Relaxed point defects in LaSrRu2O6 (Pmn21)

Each is one defect in a periodic cell, named by the atoms that it adds and removes. Nearby atoms may have rearranged, and its site needn't be the most stable one. Unless it was free, the lattice is the bulk crystal's, which may come from another functional.

One O vacancy (La8O47Ru16Sr8, net moment 24 μB), relaxed in r2SCAN:
79
Lattice="0 0 -11.1376 -7.8691 5.6158 -5.5688 15.7383 0 22.2753" pbc="T T T"
Ru -1.77 1.408 -11.131
Sr -3.912 3.966 -11.105
O -5.595 5.42 -9.952
O -2.183 2.561 -9.522
Ru -1.967 4.201 -8.35
Sr 0 1.612 -8.327
O -3.938 4.302 -7.968
O 1.671 0.217 -7.174
O -1.654 3.042 -6.711
Ru 1.974 1.405 -5.567
La 0 4.449 -5.648
Sr -3.964 4.02 -5.529
O 0 1.307 -5.195
O -5.735 5.421 -4.392
O -2.297 5.425 -4.366
O -2.285 2.565 -3.93
O 2.285 2.565 -3.93
O 0 4.205 -3.271
La 3.931 1.177 -2.799
Sr 0 1.637 -2.784
Ru -1.96 4.211 -2.785
Ru 1.96 4.211 -2.785
O -3.94 4.305 -2.411
O 1.59 0.182 -1.571
O 6.196 0.198 -1.582
O -1.601 3.029 -1.161
O 1.601 3.029 -1.161
O 3.933 1.435 -0.445
Ru 1.77 1.408 0.007
Ru 5.893 1.403 0.015
Sr 3.912 3.966 0.033
La 0 4.484 -0.034
O -2.261 5.411 1.183
O 2.261 5.411 1.183
O 2.183 2.561 1.615
O 5.547 2.569 1.64
O 0 4.171 2.361
La 3.891 1.178 2.707
Sr 7.869 1.596 2.811
Ru 1.967 4.201 2.787
Ru 5.913 4.209 2.781
O 3.938 4.302 3.17
O 6.205 0.195 3.986
O 9.533 0.195 3.986
O 1.654 3.042 4.427
O 6.215 3.028 4.409
O 3.93 1.467 5.085
La 7.869 4.359 5.532
Ru 5.893 1.405 5.567
Ru 9.845 1.405 5.567
Sr 3.964 4.02 5.608
O 7.869 1.362 5.983
O 5.735 5.421 6.745
O 2.297 5.425 6.772
O 5.579 2.561 7.201
O 10.16 2.561 7.201
O 7.869 4.147 7.965
La 11.807 1.177 8.339
Sr 7.869 1.609 8.415
Ru 5.903 4.201 8.359
Ru 9.835 4.201 8.359
O 3.94 4.305 8.727
O 9.542 0.198 9.555
O 14.149 0.182 9.567
O 6.192 3.043 10.01
O 9.546 3.043 10.01
O 11.805 1.435 10.692
La 7.869 4.439 11.065
Ru 9.845 1.403 11.152
O 7.869 1.342 11.511
O 5.595 5.42 12.323
O 10.191 2.569 12.777
O 7.869 4.106 13.431
La 11.847 1.178 13.845
Ru 9.825 4.209 13.918
O 14.067 0.217 15.101
O 9.523 3.028 15.547
O 11.808 1.467 16.223
Ru 13.764 1.405 16.709
